Relaxed point defects in SrCaGe (Pnma)

Each is one defect in a periodic cell, named by the atoms that it adds and removes. Nearby atoms may have rearranged, and its site needn't be the most stable one. Unless it was free, the lattice is the bulk crystal's, which may come from another functional.

Ca in place of one Ge atom (Ca17Ge15Sr16, charge +4), relaxed in r2SCAN+rVV10:
48
Lattice="-8.0772 0 9.0663 -8.0772 0 -9.0663 -8.0772 -9.8667 0" pbc="T T T"
Ca -14.89 -8.621 -8.407
Sr -12.483 -5.646 -7.32
Sr -8.217 -1.217 -6.226
Ge -13.613 -8.627 -5.679
Ge -14.025 -3.678 -5.504
Ca -10.839 -3.624 -5.164
Ca -13.226 -6.177 -3.857
Ca -13.323 -1.307 -3.903
Ca -5.158 -1.212 -3.857
Ge -10.205 -1.164 -3.65
Ge -10.181 -6.056 -3.504
Sr -15.907 -8.631 -3.044
Sr -15.932 -3.769 -2.932
Sr -7.862 -3.624 -2.938
Sr -20.161 -8.62 -2.157
Sr -11.923 -3.719 -1.634
Sr -11.98 -8.627 -1.447
Ge -14.342 -6.234 -0.992
Ge -6.263 -1.152 -0.985
Ge -6.066 -6.171 -0.927
Ge -14.139 -1.198 -0.922
Ca -17.409 -6.129 -0.807
Ca -9.313 -1.284 -0.801
Ca -9.212 -6.159 -0.685
Ca -15.053 -3.799 0.608
Ca -6.962 -3.611 0.612
Ca -14.96 -8.634 0.695
Ge -9.859 -8.635 0.929
Ge -18.041 -3.732 0.942
Ge -9.959 -3.68 0.978
Ca -19.437 -8.664 1.189
Sr -12.302 -6.143 1.608
Sr -4.22 -1.257 1.605
Sr -12.497 -1.778 1.74
Sr -8.224 -6.162 2.854
Sr -16.295 -6.069 2.991
Sr -8.212 -1.341 2.992
Ge -14.033 -8.626 3.586
Ge -14.043 -3.709 3.564
Ca -10.91 -8.624 3.701
Ca -10.856 -3.758 3.908
Ca -18.866 -8.63 4.359
Ca -13.34 -6.09 5.16
Ge -10.216 -6.235 5.416
Ge -10.179 -1.343 5.565
Sr -15.898 -8.64 6.228
Sr -11.926 -3.68 7.438
Ca -9.214 -1.239 8.384

Ca in place of one Ge atom (Ca17Ge15Sr16, charge -2, atomic moments summing to 0.5 μB), relaxed in r2SCAN+rVV10:
48
Lattice="-8.0772 0 9.0663 -8.0772 0 -9.0663 -8.0772 -9.8667 0" pbc="T T T"
Ca -14.762 -8.645 -8.462
Sr -12.427 -5.898 -7.449
Sr -8.254 -1.226 -6.219
Ge -13.897 -8.623 -5.556
Ge -13.999 -3.686 -5.525
Ca -10.889 -3.709 -5.226
Ca -13.288 -6.169 -3.86
Ca -13.257 -1.269 -3.879
Ca -5.222 -1.238 -3.842
Ge -10.206 -1.258 -3.689
Ge -10.266 -6.083 -3.44
Sr -15.962 -8.64 -2.939
Sr -15.949 -3.679 -2.936
Sr -7.898 -3.723 -2.925
Sr -20.03 -8.621 -1.868
Sr -11.919 -3.727 -1.616
Sr -11.952 -8.607 -1.479
Ge -14.227 -6.162 -0.981
Ge -6.224 -6.093 -1.028
Ge -14.326 -1.32 -1.031
Ge -6.16 -1.207 -0.962
Ca -17.311 -6.1 -0.789
Ca -9.26 -1.278 -0.796
Ca -9.229 -6.173 -0.661
Ca -6.952 -3.64 0.635
Ca -15.033 -8.602 0.684
Ca -15.041 -3.773 0.657
Ge -9.859 -8.637 0.961
Ge -18.044 -3.663 0.952
Ge -9.95 -3.731 0.966
Ca -18.555 -8.573 1.104
Sr -12.255 -6.14 1.633
Sr -12.428 -1.511 1.612
Sr -4.188 -1.251 1.633
Sr -8.243 -6.176 2.843
Sr -16.35 -6.172 3.033
Sr -8.239 -1.232 2.991
Ge -13.907 -8.635 3.596
Ge -13.983 -3.704 3.552
Ca -10.864 -8.637 3.788
Ca -10.885 -3.689 3.856
Ca -19.008 -8.635 4.239
Ca -13.269 -6.146 5.181
Ge -10.201 -6.165 5.379
Ge -10.253 -1.311 5.59
Sr -15.946 -8.653 6.149
Sr -11.937 -3.696 7.458
Ca -9.252 -1.222 8.4

Ca in place of one Ge atom (Ca17Ge15Sr16, charge -4), relaxed in r2SCAN+rVV10:
48
Lattice="-8.0772 0 9.0663 -8.0772 0 -9.0663 -8.0772 -9.8667 0" pbc="T T T"
Ca -14.664 -8.631 -8.446
Sr -12.39 -5.953 -7.435
Sr -8.233 -1.203 -6.202
Ge -13.995 -8.614 -5.471
Ge -13.986 -3.69 -5.517
Ca -10.901 -3.74 -5.239
Ca -13.235 -1.272 -3.868
Ca -13.306 -6.148 -3.83
Ca -5.249 -1.216 -3.832
Ge -10.218 -1.286 -3.691
Ge -10.294 -6.111 -3.459
Sr -7.913 -3.728 -2.968
Sr -16.002 -8.614 -2.875
Sr -15.97 -3.673 -2.921
Sr -20.047 -8.657 -1.889
Sr -11.932 -3.663 -1.559
Sr -11.953 -8.58 -1.51
Ge -6.264 -6.06 -1.052
Ge -14.242 -6.147 -0.957
Ge -14.397 -1.345 -1.033
Ge -6.123 -1.225 -0.95
Ca -17.359 -6.102 -0.8
Ca -9.206 -1.31 -0.825
Ca -9.238 -6.162 -0.679
Ca -6.943 -3.64 0.646
Ca -14.984 -8.628 0.684
Ca -15.081 -3.771 0.675
Ca -18.456 -8.687 0.945
Ge -18.068 -3.652 0.943
Ge -9.845 -8.619 0.954
Ge -9.943 -3.737 0.982
Sr -12.254 -6.123 1.635
Sr -12.433 -1.503 1.614
Sr -4.173 -1.248 1.628
Sr -8.217 -6.175 2.857
Sr -16.308 -6.168 3.071
Sr -8.163 -1.269 3.057
Ge -13.972 -3.691 3.549
Ge -13.876 -8.646 3.618
Ca -10.847 -8.645 3.789
Ca -10.885 -3.654 3.852
Ca -19.033 -8.62 4.115
Ca -13.25 -6.151 5.184
Ge -10.208 -6.138 5.359
Ge -10.285 -1.266 5.569
Sr -15.951 -8.645 6.157
Sr -11.976 -3.713 7.472
Ca -9.287 -1.204 8.389

Ca in place of one Ge atom (Ca17Ge15Sr16, charge +3, atomic moments summing to 0.3 μB), loosely relaxed in r2SCAN+rVV10:
48
Lattice="-8.0772 0 9.0663 -8.0772 0 -9.0663 -8.0772 -9.8667 0" pbc="T T T"
Ca -14.84 -8.629 -8.432
Sr -12.499 -5.713 -7.315
Sr -8.225 -1.208 -6.228
Ge -13.664 -8.629 -5.655
Ge -14.02 -3.672 -5.513
Ca -10.847 -3.654 -5.182
Ca -13.271 -1.298 -3.91
Ca -13.24 -6.173 -3.846
Ca -5.171 -1.222 -3.838
Ge -10.199 -1.195 -3.691
Ge -10.195 -6.063 -3.494
Sr -15.932 -8.638 -3.015
Sr -15.937 -3.737 -2.94
Sr -7.868 -3.652 -2.946
Sr -20.101 -8.627 -2.102
Sr -11.916 -3.712 -1.64
Sr -11.973 -8.627 -1.426
Ge -14.311 -6.217 -0.973
Ge -6.082 -6.146 -0.951
Ge -14.16 -1.231 -0.953
Ge -6.239 -1.164 -0.965
Ca -17.375 -6.124 -0.863
Ca -9.296 -1.278 -0.855
Ca -9.199 -6.169 -0.678
Ca -15.043 -3.794 0.628
Ca -6.971 -3.609 0.619
Ca -14.994 -8.628 0.708
Ge -9.843 -8.636 0.929
Ge -18.044 -3.76 0.932
Ge -9.968 -3.666 0.961
Ca -19.025 -8.616 1.198
Sr -12.287 -6.147 1.642
Sr -4.212 -1.252 1.638
Sr -12.488 -1.683 1.742
Sr -8.235 -6.173 2.846
Sr -16.291 -6.112 3.006
Sr -8.221 -1.291 2.989
Ge -13.987 -8.633 3.598
Ge -14.024 -3.704 3.561
Ca -10.893 -8.633 3.708
Ca -10.858 -3.736 3.896
Ca -18.91 -8.636 4.382
Ca -13.291 -6.103 5.156
Ge -10.21 -6.218 5.372
Ge -10.183 -1.34 5.585
Sr -15.899 -8.646 6.229
Sr -11.923 -3.694 7.42
Ca -9.198 -1.239 8.402

Ca in place of one Ge atom (Ca17Ge15Sr16, charge +1, atomic moments summing to 0.8 μB), relaxed in r2SCAN+rVV10:
48
Lattice="-8.0772 0 9.0663 -8.0772 0 -9.0663 -8.0772 -9.8667 0" pbc="T T T"
Ca -14.806 -8.655 -8.432
Sr -12.439 -5.797 -7.347
Sr -8.23 -1.214 -6.214
Ge -13.76 -8.618 -5.61
Ge -13.995 -3.689 -5.513
Ca -10.857 -3.671 -5.193
Ca -13.297 -1.294 -3.895
Ca -5.187 -1.216 -3.861
Ca -13.262 -6.166 -3.835
Ge -10.212 -1.219 -3.668
Ge -10.212 -6.086 -3.472
Sr -15.946 -8.639 -2.969
Sr -15.94 -3.701 -2.938
Sr -7.888 -3.643 -2.916
Sr -20.077 -8.668 -2.002
Sr -11.903 -3.713 -1.617
Sr -11.961 -8.618 -1.472
Ge -14.282 -6.182 -0.972
Ge -6.119 -6.15 -0.954
Ge -14.288 -1.291 -1.004
Ge -6.213 -1.19 -0.975
Ca -17.355 -6.093 -0.832
Ca -9.322 -1.232 -0.751
Ca -9.205 -6.186 -0.67
Ca -15.04 -3.763 0.632
Ca -6.947 -3.631 0.631
Ca -14.982 -8.617 0.684
Ge -9.855 -8.648 0.946
Ge -18.053 -3.702 0.947
Ge -9.944 -3.733 0.954
Ca -18.755 -8.625 1.137
Sr -12.279 -6.143 1.618
Sr -12.436 -1.604 1.647
Sr -4.209 -1.252 1.615
Sr -8.228 -6.181 2.852
Sr -16.306 -6.082 3.013
Sr -8.217 -1.313 3.003
Ge -13.988 -8.634 3.595
Ge -14.002 -3.695 3.564
Ca -10.902 -8.633 3.74
Ca -10.871 -3.715 3.871
Ca -18.926 -8.615 4.247
Ca -13.306 -6.126 5.18
Ge -10.223 -6.201 5.38
Ge -10.22 -1.307 5.56
Sr -15.918 -8.663 6.205
Sr -11.942 -3.671 7.437
Ca -9.248 -1.24 8.386

Ca in place of one Ge atom (Ca17Ge15Sr16, charge -1, atomic moments summing to 0.8 μB), loosely relaxed in r2SCAN+rVV10:
48
Lattice="-8.0772 0 9.0663 -8.0772 0 -9.0663 -8.0772 -9.8667 0" pbc="T T T"
Ca -14.758 -8.642 -8.445
Sr -12.41 -5.905 -7.43
Sr -8.258 -1.214 -6.212
Ge -13.888 -8.618 -5.54
Ge -13.985 -3.687 -5.519
Ca -10.874 -3.697 -5.215
Ca -13.272 -1.263 -3.875
Ca -13.278 -6.166 -3.85
Ca -5.226 -1.235 -3.848
Ge -10.205 -1.242 -3.662
Ge -10.24 -6.098 -3.479
Sr -15.967 -8.635 -2.915
Sr -15.949 -3.677 -2.941
Sr -7.902 -3.72 -2.929
Sr -20.055 -8.615 -1.886
Sr -11.906 -3.71 -1.618
Sr -11.951 -8.618 -1.495
Ge -14.235 -6.161 -0.964
Ge -6.221 -6.095 -1.013
Ge -14.32 -1.302 -1.031
Ge -6.174 -1.208 -0.965
Ca -17.325 -6.069 -0.817
Ca -9.253 -1.294 -0.77
Ca -9.233 -6.164 -0.667
Ca -15.029 -3.746 0.641
Ca -6.949 -3.651 0.643
Ca -14.968 -8.635 0.685
Ca -18.546 -8.623 1.039
Ge -9.865 -8.64 0.959
Ge -18.04 -3.684 0.953
Ge -9.956 -3.729 0.971
Sr -12.249 -6.13 1.631
Sr -12.445 -1.526 1.631
Sr -4.18 -1.266 1.625
Sr -8.245 -6.18 2.848
Sr -16.343 -6.145 2.977
Sr -8.225 -1.265 3.007
Ge -13.955 -8.63 3.6
Ge -14 -3.703 3.551
Ca -10.891 -8.633 3.786
Ca -10.89 -3.695 3.868
Ca -18.994 -8.643 4.204
Ca -13.302 -6.139 5.179
Ge -10.217 -6.167 5.379
Ge -10.254 -1.304 5.591
Sr -15.931 -8.638 6.194
Sr -11.948 -3.685 7.453
Ca -9.249 -1.235 8.405

One Ge vacancy (Ca32Ge31Sr32, charge +2), relaxed in r2SCAN+rVV10:
95
Lattice="8.0772 -9.8667 9.0663 -8.0772 -9.8667 9.0663 8.0772 -9.8667 -9.0663" pbc="T T T"
Sr 7.88 -11.101 -6.18
Ge 10.234 -13.569 -5.498
Ca 5.231 -13.579 -5.216
Ca 5.203 -8.635 -5.231
Ge 5.909 -11.097 -3.603
Sr 8.252 -13.543 -2.939
Sr 4.203 -13.577 -1.634
Sr 4.216 -8.637 -1.618
Ge 1.867 -11.104 -0.959
Ge 1.866 -6.167 -0.958
Ge 9.918 -16.062 -0.944
Ge 1.888 -16.042 -0.945
Ca 6.888 -15.998 -0.73
Ca 6.879 -11.108 -0.694
Ca 1.195 -18.502 0.68
Ca 9.367 -18.503 0.673
Ca 9.281 -13.554 0.652
Ca 1.158 -13.545 0.664
Ca 1.19 -8.637 0.659
Ca 1.157 -3.726 0.664
Ge 6.204 -13.608 0.949
Ge 6.212 -8.637 0.943
Ge 14.27 -18.504 0.952
Sr 11.956 -20.992 1.621
Sr 11.957 -16.013 1.621
Sr 3.841 -11.091 1.623
Sr 3.841 -6.181 1.623
Sr 3.758 -21.103 1.68
Sr 3.756 -15.901 1.681
Sr -0.197 -16.037 2.885
Sr -0.18 -11.09 2.895
Sr 7.908 -11.088 2.905
Sr -0.179 -6.183 2.896
Sr 7.997 -21.104 2.958
Sr 7.997 -15.902 2.957
Ge 2.237 -18.503 3.539
Ge 10.241 -23.436 3.582
Ge 10.183 -18.502 3.56
Ge 2.157 -13.569 3.568
Ge 10.242 -13.57 3.582
Ge 2.167 -8.637 3.564
Ca -2.852 -8.636 3.839
Ca 5.229 -8.636 3.844
Ca 5.24 -23.458 3.859
Ca 5.275 -18.504 3.861
Ca -2.846 -13.56 3.85
Ca 5.24 -13.548 3.86
Ca 2.855 -20.968 5.214
Ca 10.926 -20.973 5.225
Ca 2.856 -16.037 5.212
Ca 10.927 -16.033 5.226
Ca 2.834 -11.101 5.202
Ca 2.832 -6.171 5.203
Ge 5.921 -20.969 5.442
Ge 5.924 -16.039 5.441
Ge -2.167 -16.042 5.464
Ge -2.17 -11.089 5.487
Ge 5.91 -11.098 5.485
Ge -2.17 -6.184 5.488
Sr 0.178 -18.503 6.128
Sr 8.251 -18.503 6.149
Sr 0.175 -13.596 6.127
Sr 0.193 -8.635 6.095
Sr 8.256 -23.449 6.175
Sr 8.256 -13.554 6.176
Sr 4.214 -23.44 7.424
Sr 4.203 -18.504 7.429
Sr -3.874 -13.562 7.434
Sr 4.216 -13.565 7.423
Sr -3.952 -8.635 7.369
Sr 4.234 -8.636 7.417
Ge 1.869 -20.97 8.099
Ge 1.869 -16.035 8.098
Ge -6.187 -11.094 8.121
Ge 1.84 -11.077 8.119
Ca -1.19 -11.139 8.336
Ca 6.881 -25.912 8.388
Ca 6.874 -20.966 8.363
Ca -1.199 -16.03 8.373
Ca 6.873 -16.04 8.364
Ca 6.881 -11.094 8.386
Ca 1.2 -18.503 9.733
Ca 1.204 -13.584 9.719
Ge 6.187 -23.435 10
Ge 6.196 -18.503 10.001
Ge 6.187 -13.57 10
Ge -1.871 -13.53 10.014
Sr 3.86 -20.965 10.678
Sr 3.858 -16.04 10.68
Sr -0.167 -16.051 11.973
Ge 2.159 -18.502 12.662
Ca 2.834 -20.981 14.258
Ca 2.834 -16.023 14.258
Ge -2.167 -16.039 14.553
Sr 0.154 -18.502 15.215

Ge in place of one Ca atom (Ca31Ge33Sr32, charge +2), relaxed in r2SCAN+rVV10:
96
Lattice="8.0772 -9.8667 9.0663 -8.0772 -9.8667 9.0663 8.0772 -9.8667 -9.0663" pbc="T T T"
Sr 7.964 -11.015 -6.277
Ge 10.229 -13.542 -5.504
Ca 5.277 -13.573 -5.216
Ca 5.25 -8.634 -5.185
Ge 5.945 -11.095 -3.611
Sr 8.254 -13.539 -2.927
Sr 4.28 -13.573 -1.629
Sr 4.227 -8.635 -1.641
Ge 1.875 -11.135 -0.972
Ge 1.878 -6.135 -0.97
Ge 9.992 -16.037 -0.934
Ge 1.769 -16.26 -0.826
Ca 6.905 -16.039 -0.68
Ca 6.891 -11.094 -0.687
Ge 1.03 -18.499 0.529
Ca 9.299 -18.502 0.684
Ca 1.178 -13.551 0.699
Ca 9.279 -13.547 0.665
Ca 1.221 -8.635 0.674
Ca 1.178 -3.718 0.698
Ge 14.463 -18.501 0.928
Ge 6.212 -13.575 0.928
Ge 6.201 -8.635 0.935
Ge 6.231 -18.502 0.953
Sr 3.797 -20.829 1.622
Sr 3.797 -16.173 1.622
Sr 3.868 -11.108 1.611
Sr 3.869 -6.161 1.612
Sr 11.949 -21.032 1.652
Sr 11.949 -15.97 1.653
Sr -0.115 -16.121 2.791
Sr 7.91 -20.981 2.874
Sr 7.911 -16.023 2.874
Sr -0.179 -11.076 2.923
Sr 7.897 -11.099 2.905
Sr -0.179 -6.193 2.923
Ge 2.135 -18.501 3.358
Ge 10.248 -23.459 3.599
Ge 10.308 -18.502 3.553
Ge 2.151 -13.595 3.564
Ge 10.247 -13.543 3.6
Ge 2.163 -8.633 3.597
Ca 5.204 -23.408 3.802
Ca 5.307 -18.502 3.847
Ca 5.204 -13.594 3.802
Ca 5.231 -8.634 3.835
Ca -2.801 -13.564 3.85
Ca -2.857 -8.634 3.888
Ca 2.838 -20.966 5.174
Ca 10.945 -20.992 5.208
Ca 2.838 -16.038 5.174
Ca 10.944 -16.012 5.208
Ca 2.843 -11.126 5.195
Ca 2.843 -6.142 5.195
Ge 5.908 -20.953 5.469
Ge 5.908 -16.053 5.47
Ge -2.132 -16.042 5.456
Ge -2.189 -11.103 5.504
Ge 5.91 -11.116 5.461
Ge -2.189 -6.165 5.505
Sr 8.175 -23.385 6.119
Sr 0.143 -18.5 6.147
Sr 8.285 -18.501 6.128
Sr 0.177 -13.598 6.14
Sr 8.175 -13.617 6.118
Sr 0.177 -8.634 6.174
Sr 4.214 -23.42 7.419
Sr -3.797 -13.566 7.436
Sr 4.214 -13.583 7.418
Sr 4.187 -8.634 7.39
Sr 4.251 -18.501 7.486
Sr -3.918 -8.635 7.51
Ge 1.895 -20.947 8.083
Ge 1.892 -16.054 8.08
Ge 1.916 -11.097 8.13
Ge -6.311 -10.873 8.243
Ca 6.847 -25.895 8.361
Ca 6.885 -20.959 8.397
Ca -1.187 -16.042 8.379
Ca 6.886 -16.042 8.397
Ca -1.17 -11.097 8.385
Ca 6.845 -11.106 8.36
Ca 1.192 -18.501 9.735
Ca 1.203 -13.588 9.73
Ge 6.208 -23.44 9.996
Ge 6.228 -18.5 10.045
Ge -1.863 -13.559 9.993
Ge 6.209 -13.56 9.995
Sr 3.863 -20.963 10.709
Sr 3.864 -16.037 10.706
Sr -0.179 -16.036 11.972
Ge 2.148 -18.502 12.667
Ca 2.823 -20.938 14.283
Ca 2.823 -16.064 14.281
Ge -2.167 -16.019 14.53
Sr 0.134 -18.5 15.252
